Relaxed structures: I4/mmm Ba2SnO4(001) on F-43m NbFeSb(110)

3 cells of Ba2SnO4(001) on 2 of NbFeSb(110), with [010] along [1-10]; the film is strained by +0.9% and −4.9% in the plane and +1.7% along its normal. The learned potential PET-MAD placed the film on the substrate, for up to three pairs of terminations. DFT then relaxed up to 6 Å on each side of the interface, with the rest of the substrate held and the rest of the film rigid, and the same atoms of each slab alone.

The interface (18 Ba, 22 Fe, 22 Nb, 36 O, 22 Sb and 9 Sn atoms), relaxed in r2SCAN+rVV10:
129
Lattice="4.1792 0 0 0 11.8205 0 0 0 56" pbc="T T F"
Sb 4.176 3.039 7.092
Sb 4.176 8.949 7.092
Nb 4.178 0.054 7.384
Fe 2.092 1.48 7.445
Nb 4.178 5.965 7.384
Fe 2.092 7.39 7.445
Nb 2.09 2.962 9.286
Nb 2.09 8.872 9.286
Sb 2.09 0.003 9.422
Fe 0 4.489 9.352
Sb 2.09 5.913 9.422
Fe 0 10.399 9.352
Sb 4.178 2.97 11.423
Sb 4.178 8.88 11.423
Nb 0.001 0.015 11.481
Fe 2.089 1.488 11.49
Nb 0.001 5.925 11.481
Fe 2.089 7.399 11.49
Sb 2.09 0 13.545
Nb 2.09 2.955 13.545
Fe 0 4.433 13.545
Sb 2.09 5.91 13.545
Nb 2.09 8.865 13.545
Fe 0 10.343 13.545
Nb 0 0 15.634
Fe 2.09 1.478 15.634
Sb 0 2.955 15.634
Nb 0 5.91 15.634
Fe 2.09 7.388 15.634
Sb 0 8.865 15.634
Sb 2.09 0 17.724
Nb 2.09 2.955 17.724
Fe 0 4.433 17.724
Sb 2.09 5.91 17.724
Nb 2.09 8.865 17.724
Fe 0 10.343 17.724
Nb 0 0 19.814
Fe 2.09 1.478 19.814
Sb 0 2.955 19.814
Nb 0 5.91 19.814
Fe 2.09 7.388 19.814
Sb 0 8.865 19.814
Sb 2.09 0 21.903
Nb 2.09 2.955 21.903
Fe 0 4.433 21.903
Sb 2.09 5.91 21.903
Nb 2.09 8.865 21.903
Fe 0 10.343 21.903
Fe 2.089 1.498 24.014
Sb 0 2.964 23.975
Nb 0 5.929 23.975
Fe 2.09 7.383 23.963
Sb 0 8.879 24
Nb 0 11.818 24.028
Sb 2.09 5.912 26.041
Nb 2.089 2.954 26.055
Fe 0 4.45 26.094
Nb 2.089 8.87 26.111
Fe 0 10.371 26.058
Sb 2.089 11.786 26.138
Fe 2.09 7.51 28.009
Fe 2.088 1.522 28.07
Sb 4.178 2.979 28.067
Nb 0.001 6.166 28.126
Sb 0 9.073 28.278
Nb 4.179 0.218 28.528
O 0.003 5.491 29.854
O 0 0.218 30.49
Ba 2.088 2.279 31.071
Ba 2.091 6.572 31.135
Ba 2.089 10.178 31.108
O 0 8.351 31.424
O 4.178 2.38 32.781
O 2.088 4.391 33.032
O 2.088 0.495 33.177
Sn 4.178 4.406 33.313
Sn 4.178 0.494 33.376
Sn 4.179 8.377 33.405
O 4.178 10.382 33.371
O 2.089 8.388 33.466
O 4.178 6.392 33.61
Ba 2.088 2.467 35.312
Ba 2.088 6.409 35.309
Ba 2.088 10.329 35.316
O 4.178 0.65 35.418
O 4.178 4.199 35.387
O 4.179 8.468 35.509
O 2.087 2.465 37.983
O 2.087 6.406 37.983
O 2.087 10.346 37.983
Ba 4.177 0.496 38.088
Ba 4.177 4.436 38.088
Ba 4.177 8.376 38.088
O 2.087 0.495 40.081
Sn 2.087 2.465 40.081
O 4.177 2.466 40.081
O 2.087 4.436 40.081
Sn 2.087 6.406 40.081
O 4.177 6.406 40.081
O 2.087 8.376 40.081
Sn 2.087 10.346 40.081
O 4.177 10.346 40.081
Ba 4.177 0.496 42.074
Ba 4.177 4.436 42.074
Ba 4.177 8.376 42.074
O 2.087 2.466 42.179
O 2.087 6.406 42.179
O 2.087 10.346 42.179
O 4.175 0.499 44.724
O 4.175 4.44 44.724
O 4.175 8.38 44.724
Ba 2.084 2.466 44.83
Ba 2.084 6.407 44.83
Ba 2.084 10.347 44.83
O 2.084 0.497 46.831
Sn 4.175 0.498 46.821
O 4.174 2.468 46.805
O 2.084 4.437 46.831
Sn 4.175 4.438 46.821
O 4.174 6.408 46.805
O 2.084 8.378 46.831
Sn 4.175 8.378 46.821
O 4.174 10.348 46.805
Ba 2.088 2.468 48.814
Ba 2.088 6.409 48.814
Ba 2.088 10.349 48.814
O 4.173 0.498 48.883
O 4.173 4.438 48.883
O 4.173 8.378 48.883

The strained slab of I4/mmm Ba2SnO4(001) alone (18 Ba, 36 O and 9 Sn atoms), relaxed in r2SCAN+rVV10:
63
Lattice="4.1792 0 0 0 11.8205 0 0 0 30.72" pbc="T T F"
O 4.177 0.6 6.554
Ba 2.088 2.566 6.639
O 4.176 4.533 6.555
Ba 2.088 6.506 6.638
O 4.177 8.476 6.552
Ba 2.087 10.447 6.638
O 2.087 0.596 8.61
Sn 4.177 0.596 8.617
O 4.178 2.566 8.638
O 2.088 4.536 8.61
Sn 4.177 4.536 8.618
O 4.178 6.506 8.63
O 2.088 8.477 8.608
Sn 4.177 8.476 8.616
O 4.178 10.447 8.628
Ba 2.087 2.566 10.615
Ba 2.087 6.507 10.614
Ba 2.087 10.446 10.614
O 4.177 0.593 10.713
O 4.177 4.539 10.714
O 4.177 8.477 10.711
O 2.088 2.565 13.263
O 2.088 6.505 13.263
O 2.088 10.445 13.263
Ba 4.178 0.595 13.368
Ba 4.178 4.535 13.368
Ba 4.178 8.475 13.368
O 2.088 0.595 15.361
Sn 2.088 2.565 15.361
O 4.178 2.565 15.361
O 2.088 4.535 15.361
Sn 2.088 6.505 15.361
O 4.178 6.505 15.361
O 2.088 8.475 15.361
Sn 2.088 10.445 15.361
O 4.178 10.446 15.361
Ba 4.178 0.595 17.354
Ba 4.178 4.535 17.354
Ba 4.178 8.476 17.354
O 2.088 2.565 17.459
O 2.088 6.505 17.459
O 2.088 10.445 17.459
O 4.176 0.599 20.003
O 4.176 4.539 20.003
O 4.176 8.479 20.003
Ba 2.085 2.566 20.11
Ba 2.085 6.506 20.11
Ba 2.085 10.446 20.11
O 2.086 0.597 22.111
Sn 4.176 0.597 22.101
O 4.175 2.568 22.085
O 2.086 4.537 22.111
Sn 4.176 4.537 22.101
O 4.175 6.508 22.085
O 2.086 8.477 22.111
Sn 4.176 8.477 22.101
O 4.175 10.448 22.085
Ba 2.089 2.568 24.094
Ba 2.089 6.508 24.094
Ba 2.089 10.448 24.094
O 4.174 0.597 24.163
O 4.174 4.537 24.163
O 4.174 8.478 24.163
